Relaxed structures from a DFT study of Fe on Si's site at the perfect screw dislocation in Si (Fd-3m)

They can include metastable forms and reference structures, such as a clean host or a free molecule. Learned potentials proposed many of the starting structures, and made any amorphous part.

The defect in the dipole's cell (FeSi575, charge -1, net moment 3 μB), relaxed in r2SCAN:
576
Lattice="20.3435 -18.8596 1.9249 19.8426 18.8596 -1.9245 0 0 15.3992" pbc="T T T"
Si 28.89 9.811 -0.956
Si 13.276 8.976 -0.705
Si 26.658 9.06 -0.739
Si 13.277 6.618 -0.633
Si 15.497 9.778 -0.558
Si 24.407 13.008 -0.575
Si 17.763 5.876 -0.463
Si 24.445 5.914 -0.536
Si 19.983 6.682 -0.452
Si 19.97 9.039 -0.494
Si 22.193 9.843 -0.536
Si 15.49 12.137 -0.529
Si 22.183 12.202 -0.484
Si 17.711 12.936 -0.448
Si 17.795 3.521 -0.322
Si 17.686 15.291 -0.318
Si 19.9 16.103 -0.292
Si 13.574 -0.454 0.048
Si 15.74 0.363 -0.03
Si 39.037 0.383 0.003
Si 19.833 18.455 -0.048
Si 5.589 0.438 0.081
Si 24.654 -3.508 0.394
Si 13.505 -2.813 0.358
Si 28.798 0.535 0.384
Si 5.483 2.782 0.358
Si 34.524 3.477 0.395
Si 26.875 -2.703 0.53
Si 32.308 2.662 0.529
Si 11.319 -3.703 0.643
Si 7.716 3.504 0.608
Si 11.306 -6.023 0.718
Si 7.71 5.879 0.702
Si 29.148 -6.676 0.836
Si 30.012 6.675 0.852
Si 30.02 9.032 0.924
Si 9.053 -6.689 1.043
Si 9.925 6.647 1.048
Si 9.925 9.01 0.967
Si 31.364 -5.908 1.178
Si 27.75 3.689 1.249
Si 27.761 6.007 1.174
Si 12.161 9.754 1.187
Si 25.546 9.845 1.233
Si 31.352 -3.539 1.257
Si 12.207 2.676 1.348
Si 14.409 5.846 1.34
Si 25.542 12.21 1.298
Si 6.758 -2.667 1.379
Si 16.632 6.647 1.437
Si 23.327 6.701 1.399
Si 16.62 9.005 1.385
Si 23.318 9.06 1.37
Si 18.842 9.807 1.43
Si 14.376 12.91 1.392
Si 4.538 -3.489 1.501
Si 33.578 -2.8 1.531
Si 25.57 2.789 1.533
Si 14.428 3.487 1.49
Si 21.106 5.9 1.479
Si 18.829 12.163 1.473
Si 21.049 12.967 1.464
Si 10.288 -0.55 1.605
Si 18.921 2.734 1.636
Si 21.133 3.543 1.611
Si 21.017 15.321 1.606
Si 25.508 0.429 1.849
Si 33.508 -0.454 1.851
Si 23.343 -0.383 1.923
Si 2.184 0.412 1.906
Si 12.41 0.353 1.884
Si 18.999 0.384 1.9
Si 35.718 0.359 1.927
Si 16.79 -0.431 1.952
Si 6.669 -0.342 2.029
Si 19.149 -16.124 2.179
Si 21.362 -15.31 2.201
Si 21.283 -3.541 2.207
Si 16.835 -2.784 2.184
Si 21.345 -12.954 2.332
Si 19.09 -6.701 2.337
Si 21.309 -5.895 2.347
Si 14.622 -3.589 2.289
Si 23.494 -2.727 2.252
Si 35.656 2.705 2.268
Si 4.356 3.57 2.284
Si 16.882 -12.218 2.374
Si 23.564 -12.151 2.407
Si 16.876 -9.861 2.423
Si 23.565 -9.793 2.439
Si 19.097 -9.057 2.38
Si 14.632 -5.944 2.419
Si 14.66 -13.021 2.466
Si 25.792 -6.631 2.511
Si 10.155 -2.774 2.511
Si 12.413 -9.09 2.623
Si 25.785 -8.987 2.576
Si 12.417 -6.741 2.63
Si 28.041 -3.496 2.572
Si 31.153 3.491 2.567
Si 28.029 -5.865 2.696
Si 8.812 2.863 2.655
Si 31.15 5.854 2.702
Si 8.707 0.557 2.931
Si 28.783 0.582 2.86
Si 28.891 9.832 2.902
Si 7.933 -5.868 3.035
Si 11.059 5.843 3.04
Si 32.507 -6.758 3.099
Si 28.903 2.888 3.097
Si 26.659 9.081 3.143
Si 7.944 -3.499 3.154
Si 30.253 -2.773 3.197
Si 11.062 3.478 3.181
Si 13.285 6.629 3.228
Si 26.657 6.727 3.154
Si 13.277 8.989 3.161
Si 24.438 5.931 3.327
Si 15.501 9.78 3.298
Si 22.191 9.835 3.311
Si 15.489 12.137 3.332
Si 24.405 12.995 3.264
Si 34.704 -3.594 3.447
Si 17.758 5.869 3.386
Si 19.98 6.674 3.395
Si 19.968 9.032 3.353
Si 22.182 12.193 3.362
Si 17.709 12.94 3.409
Si 3.385 -2.721 3.484
Si 15.569 2.699 3.474
Si 17.787 3.512 3.526
Si 24.455 3.576 3.454
Si 17.68 15.296 3.547
Si 36.917 -2.788 3.554
Si 22.246 2.767 3.562
Si 19.893 16.105 3.568
Si 26.758 -0.339 3.736
Si 3.227 -0.381 3.824
Si 36.881 -0.435 3.799
Si 15.62 0.357 3.832
Si 22.291 0.417 3.832
Si 39.082 0.381 3.844
Si 19.815 18.454 3.846
Si 13.391 -0.459 3.932
Si 20.104 -0.403 3.859
Si 5.397 0.432 3.901
Si 32.507 0.359 3.874
Si 22.489 -16.097 4.1
Si 18.029 -15.346 4.141
Si 17.953 -3.57 4.125
Si 20.164 -2.755 4.102
Si 30.39 -0.554 4.117
Si 24.637 -3.49 4.239
Si 13.495 -2.803 4.209
Si 5.468 2.79 4.21
Si 18.007 -12.989 4.277
Si 24.685 -12.936 4.334
Si 20.226 -12.182 4.267
Si 20.221 -9.824 4.308
Si 22.443 -9.02 4.349
Si 15.756 -6.726 4.332
Si 22.438 -6.661 4.297
Si 17.974 -5.925 4.256
Si 34.521 3.488 4.254
Si 13.539 -12.239 4.437
Si 15.757 -9.083 4.364
Si 24.66 -5.853 4.391
Si 26.856 -2.671 4.353
Si 32.3 2.684 4.396
Si 26.908 -12.156 4.505
Si 13.539 -9.887 4.502
Si 26.909 -9.801 4.517
Si 11.261 -3.525 4.458
Si 7.655 3.679 4.494
Si 11.266 -5.899 4.555
Si 7.667 5.998 4.568
Si 29.145 -6.691 4.685
Si 30.018 6.658 4.691
Si 29.139 -9.049 4.761
Si 9.927 9.017 4.816
Si 30.019 9.02 4.767
Si 9.05 -6.665 4.903
Si 9.921 6.66 4.891
Si 31.397 -6.026 5.004
Si 27.796 5.906 5.033
Si 31.404 -3.706 5.067
Si 27.802 3.541 5.122
Si 12.156 9.77 5.059
Si 25.53 9.873 5.091
Si 6.768 -2.698 5.199
Si 12.216 2.647 5.227
Si 14.409 5.832 5.194
Si 16.623 9 5.237
Si 23.311 9.066 5.224
Si 25.528 12.226 5.156
Si 4.545 -3.507 5.338
Si 14.437 3.469 5.347
Si 21.1 5.905 5.333
Si 16.633 6.64 5.289
Si 23.318 6.709 5.258
Si 18.847 9.804 5.28
Si 18.837 12.162 5.322
Si 14.369 12.916 5.253
Si 21.058 12.969 5.313
Si 33.587 -2.815 5.377
Si 25.58 2.788 5.38
Si 8.688 0.529 5.453
Si 18.916 2.737 5.487
Si 21.128 3.55 5.468
Si 21.031 15.326 5.453
Si 33.654 -0.457 5.713
Si 6.567 -0.374 5.733
Si 18.99 0.385 5.743
Si 25.672 0.44 5.67
Si 16.795 -0.432 5.765
Si 23.456 -0.374 5.764
Si 2.182 0.409 5.814
Si 35.819 0.356 5.778
Si 12.306 0.323 5.877
Si 19.162 -16.128 6.028
Si 21.373 -15.318 6.049
Si 16.832 -2.783 6.028
Si 14.62 -3.593 6.136
Si 21.288 -3.532 6.06
Si 23.5 -2.719 6.107
Si 35.671 2.699 6.11
Si 4.352 3.567 6.141
Si 21.351 -12.962 6.181
Si 16.883 -12.213 6.226
Si 19.099 -9.052 6.233
Si 19.093 -6.696 6.191
Si 21.312 -5.889 6.199
Si 14.661 -13.014 6.325
Si 23.57 -12.16 6.257
Si 16.878 -9.855 6.276
Si 23.563 -9.804 6.288
Si 14.634 -5.947 6.261
Si 12.408 -9.086 6.445
Si 25.79 -9.023 6.419
Si 12.41 -6.729 6.432
Si 25.783 -6.661 6.353
Si 28 -3.51 6.39
Si 8.821 2.752 6.362
Si 31.13 3.484 6.436
Si 28.007 -5.877 6.537
Si 10.164 -2.883 6.505
Si 30.369 -0.596 6.606
Si 31.137 5.853 6.555
Si 28.89 9.819 6.745
Si 10.269 -0.577 6.781
Si 7.915 -5.861 6.895
Si 30.248 -2.901 6.906
Si 11.041 5.844 6.884
Si 32.495 -6.737 6.992
Si 7.914 -3.496 7.034
Si 28.913 2.776 7.044
Si 11.03 3.476 7.003
Si 26.657 6.727 6.967
Si 13.277 8.973 7.01
Si 26.656 9.075 6.971
Si 13.277 6.615 7.074
Si 15.499 9.776 7.146
Si 24.409 13.007 7.128
Si 17.765 5.876 7.24
Si 24.443 5.926 7.171
Si 19.972 9.039 7.208
Si 22.194 9.843 7.166
Si 15.492 12.134 7.18
Si 22.185 12.202 7.217
Si 34.684 -3.588 7.315
Si 3.408 -2.724 7.326
Si 15.586 2.705 7.335
Si 24.466 3.571 7.306
Si 19.984 6.682 7.251
Si 17.713 12.934 7.256
Si 36.897 -2.784 7.418
Si 22.255 2.765 7.409
Si 17.797 3.522 7.382
Si 17.687 15.29 7.389
Si 19.9 16.102 7.411
Si 32.375 0.306 7.585
Si 3.365 -0.38 7.684
Si 20.115 -0.399 7.703
Si 26.664 -0.385 7.696
Si 36.825 -0.437 7.712
Si 15.742 0.364 7.675
Si 22.333 0.414 7.666
Si 39.026 0.377 7.725
Si 19.835 18.454 7.662
Si 13.575 -0.453 7.75
Si 5.59 0.438 7.782
Si 28.783 0.538 7.867
Si 22.481 -16.097 7.965
Si 18.037 -15.343 7.986
Si 17.953 -3.562 7.975
Si 20.168 -2.752 7.955
Si 18.011 -12.988 8.125
Si 20.228 -12.184 8.113
Si 22.435 -6.669 8.146
Si 17.971 -5.919 8.107
Si 24.633 -3.514 8.084
Si 13.507 -2.811 8.06
Si 5.483 2.783 8.059
Si 34.519 3.466 8.09
Si 24.685 -12.937 8.195
Si 20.221 -9.828 8.156
Si 15.753 -9.081 8.216
Si 22.441 -9.026 8.197
Si 15.75 -6.723 8.184
Si 24.655 -5.873 8.237
Si 26.848 -2.717 8.221
Si 32.303 2.641 8.216
Si 13.526 -12.228 8.288
Si 13.525 -9.863 8.349
Si 11.321 -3.701 8.344
Si 7.716 3.506 8.308
Si 26.901 -12.137 8.403
Si 26.903 -9.788 8.395
Si 11.307 -6.02 8.418
Si 7.709 5.881 8.402
Si 29.136 -6.689 8.526
Si 30.019 6.675 8.545
Si 29.14 -9.048 8.61
Si 30.022 9.032 8.62
Si 9.054 -6.683 8.744
Si 9.924 6.652 8.748
Si 9.922 9.016 8.667
Si 31.348 -5.913 8.862
Si 27.78 3.669 8.947
Si 27.776 5.993 8.872
Si 12.152 9.777 8.89
Si 25.546 9.847 8.944
Si 31.318 -3.55 8.956
Si 12.206 2.677 9.049
Si 14.408 5.847 9.044
Si 25.543 12.212 9.003
Si 6.76 -2.666 9.079
Si 16.632 6.647 9.138
Si 23.328 6.705 9.107
Si 16.621 9.004 9.088
Si 23.318 9.063 9.074
Si 18.843 9.806 9.131
Si 14.366 12.923 9.09
Si 4.54 -3.489 9.202
Si 33.541 -2.796 9.237
Si 25.596 2.792 9.233
Si 14.427 3.488 9.192
Si 21.108 5.902 9.183
Si 18.831 12.162 9.175
Si 21.05 12.966 9.165
Si 10.287 -0.549 9.303
Si 18.925 2.735 9.34
Si 21.138 3.545 9.319
Si 21.02 15.321 9.306
Si 33.351 -0.46 9.595
Si 23.425 -0.374 9.65
Si 35.613 0.343 9.643
Si 2.185 0.412 9.61
Si 12.408 0.354 9.584
Si 19.003 0.385 9.611
Si 25.619 0.442 9.59
Si 16.793 -0.431 9.658
Si 6.673 -0.341 9.729
Si 19.144 -16.129 9.887
Si 21.357 -15.315 9.904
Si 21.298 -3.534 9.912
Si 16.838 -2.784 9.887
Si 21.339 -12.961 10.034
Si 19.095 -6.699 10.038
Si 21.315 -5.891 10.049
Si 14.624 -3.588 9.99
Si 23.516 -2.723 9.963
Si 35.631 2.692 9.974
Si 4.357 3.572 9.985
Si 16.879 -12.222 10.073
Si 23.557 -12.16 10.108
Si 16.876 -9.863 10.123
Si 23.556 -9.805 10.139
Si 19.098 -9.057 10.081
Si 14.634 -5.943 10.119
Si 14.656 -13.028 10.163
Si 25.773 -6.654 10.208
Si 28.011 -3.551 10.227
Si 10.154 -2.773 10.211
Si 12.415 -9.089 10.323
Si 25.773 -9.003 10.276
Si 12.418 -6.741 10.33
Si 29.025 0.485 10.313
Si 31.169 3.492 10.261
Si 28.001 -5.896 10.382
Si 8.812 2.866 10.355
Si 31.155 5.852 10.394
Si 8.709 0.56 10.631
Si 28.894 9.826 10.602
Si 7.933 -5.867 10.737
Si 11.058 5.849 10.741
Si 32.489 -6.727 10.804
Si 30.155 -2.665 10.778
Si 28.949 2.795 10.762
Si 26.666 9.064 10.845
Si 7.945 -3.498 10.855
Si 11.061 3.483 10.881
Si 13.281 6.639 10.927
Si 26.672 6.703 10.857
Si 13.271 9.003 10.86
Si 24.447 5.924 11.027
Si 15.498 9.786 10.995
Si 22.191 9.836 11.013
Si 15.485 12.144 11.026
Si 24.405 12.997 10.966
Si 34.688 -3.579 11.146
Si 17.758 5.869 11.086
Si 19.979 6.676 11.096
Si 19.968 9.033 11.054
Si 22.183 12.194 11.063
Si 17.707 12.943 11.105
Si 3.388 -2.72 11.184
Si 15.568 2.698 11.174
Si 17.786 3.512 11.225
Si 24.474 3.569 11.154
Si 17.68 15.299 11.238
Si 36.905 -2.784 11.252
Si 22.262 2.763 11.263
Si 19.893 16.107 11.264
Si 3.235 -0.38 11.523
Si 26.969 -0.377 11.46
Si 36.842 -0.43 11.49
Si 15.614 0.356 11.53
Si 22.325 0.412 11.538
Si 39.056 0.381 11.538
Si 19.817 18.457 11.529
Si 13.387 -0.46 11.631
Si 20.127 -0.403 11.56
Si 32.193 0.329 11.63
Si 5.402 0.434 11.6
Si 22.489 -16.097 11.802
Si 18.01 -15.356 11.843
Si 17.961 -3.569 11.826
Si 20.174 -2.755 11.805
Si 24.668 -3.492 11.943
Si 13.493 -2.804 11.908
Si 5.471 2.793 11.91
Si 17.997 -12.997 11.979
Si 24.686 -12.934 12.035
Si 20.219 -12.187 11.968
Si 20.218 -9.827 12.008
Si 22.441 -9.022 12.05
Si 15.759 -6.726 12.031
Si 22.444 -6.661 11.999
Si 17.977 -5.924 11.956
Fe 30.094 -0.641 12.03
Si 34.491 3.477 11.954
Si 13.541 -12.241 12.135
Si 15.758 -9.083 12.064
Si 24.668 -5.856 12.094
Si 26.908 -2.703 12.055
Si 32.264 2.669 12.117
Si 26.91 -12.151 12.206
Si 13.54 -9.888 12.201
Si 26.911 -9.796 12.217
Si 11.259 -3.526 12.158
Si 7.657 3.683 12.194
Si 11.266 -5.901 12.255
Si 7.67 6.002 12.268
Si 29.14 -6.674 12.378
Si 30.023 6.644 12.39
Si 29.14 -9.034 12.46
Si 9.927 9.03 12.514
Si 30.019 9.009 12.465
Si 9.05 -6.67 12.602
Si 9.922 6.671 12.591
Si 31.37 -5.931 12.686
Si 31.35 -3.577 12.709
Si 27.817 5.846 12.723
Si 27.842 3.459 12.817
Si 12.149 9.803 12.75
Si 25.532 9.867 12.786
Si 6.769 -2.698 12.899
Si 12.216 2.647 12.925
Si 14.408 5.834 12.889
Si 16.622 9.002 12.934
Si 23.313 9.062 12.923
Si 25.529 12.222 12.854
Si 14.365 12.929 12.942
Si 4.546 -3.505 13.039
Si 14.435 3.47 13.044
Si 21.101 5.904 13.03
Si 16.631 6.642 12.987
Si 23.32 6.704 12.954
Si 18.845 9.806 12.978
Si 18.835 12.164 13.018
Si 21.056 12.971 13.011
Si 33.56 -2.78 13.062
Si 25.603 2.763 13.072
Si 21.03 15.328 13.149
Si 8.689 0.529 13.153
Si 18.915 2.735 13.183
Si 21.128 3.548 13.161
Si 25.762 0.419 13.349
Si 6.569 -0.374 13.433
Si 33.568 -0.42 13.38
Si 18.984 0.383 13.429
Si 16.79 -0.435 13.457
Si 23.514 -0.38 13.456
Si 2.184 0.412 13.505
Si 35.764 0.362 13.456
Si 12.304 0.322 13.576
Si 19.154 -16.128 13.727
Si 21.368 -15.318 13.748
Si 16.83 -2.785 13.725
Si 14.619 -3.595 13.834
Si 21.302 -3.531 13.761
Si 23.523 -2.723 13.808
Si 35.66 2.702 13.806
Si 4.353 3.57 13.839
Si 21.35 -12.962 13.88
Si 16.873 -12.217 13.927
Si 19.097 -9.053 13.933
Si 19.096 -6.696 13.891
Si 21.317 -5.889 13.9
Si 14.651 -13.024 14.026
Si 23.57 -12.158 13.957
Si 16.876 -9.858 13.976
Si 23.567 -9.801 13.988
Si 14.632 -5.95 13.96
Si 12.407 -9.092 14.144
Si 25.794 -9.018 14.121
Si 12.408 -6.734 14.131
Si 25.794 -6.655 14.058
Si 28.032 -3.506 14.103
Si 8.822 2.752 14.061
Si 28.02 -5.869 14.246
Si 10.163 -2.884 14.205
Si 31.114 3.484 14.151
Si 31.131 5.85 14.266
Si 10.269 -0.578 14.481
Si 30.398 -0.512 14.489
Si 7.916 -5.864 14.594
Si 30.263 -2.831 14.629
Si 11.042 5.846 14.581
Si 26.662 6.707 14.647
Si 32.481 -6.694 14.669
Si 7.914 -3.498 14.733
Si 11.031 3.478 14.702
Si 28.916 2.738 14.799
Si 34.682 -3.575 14.985
Si 3.407 -2.722 15.025
Si 15.584 2.705 15.031
Si 24.465 3.556 14.99
Si 36.898 -2.78 15.106
Si 22.25 2.76 15.099
Si 32.421 0.334 15.341
Si 22.316 0.406 15.327
Si 3.362 -0.378 15.379
Si 20.102 -0.404 15.381
Si 26.691 -0.375 15.425
Si 36.84 -0.43 15.368
Si 20.163 -2.755 15.647
Si 22.483 -16.094 15.661
Si 18.029 -15.342 15.684
Si 17.949 -3.565 15.671
Si 18.009 -12.988 15.823
Si 20.227 -12.182 15.812
Si 22.44 -6.666 15.847
Si 17.968 -5.921 15.805
Si 24.688 -12.933 15.893
Si 20.223 -9.826 15.855
Si 15.751 -9.083 15.915
Si 22.444 -9.022 15.897
Si 15.748 -6.725 15.882
Si 24.663 -5.866 15.94
Si 13.521 -12.232 15.991
Si 13.523 -9.867 16.05
Si 26.904 -12.133 16.104
Si 26.909 -9.783 16.095
Si 29.145 -9.038 16.316
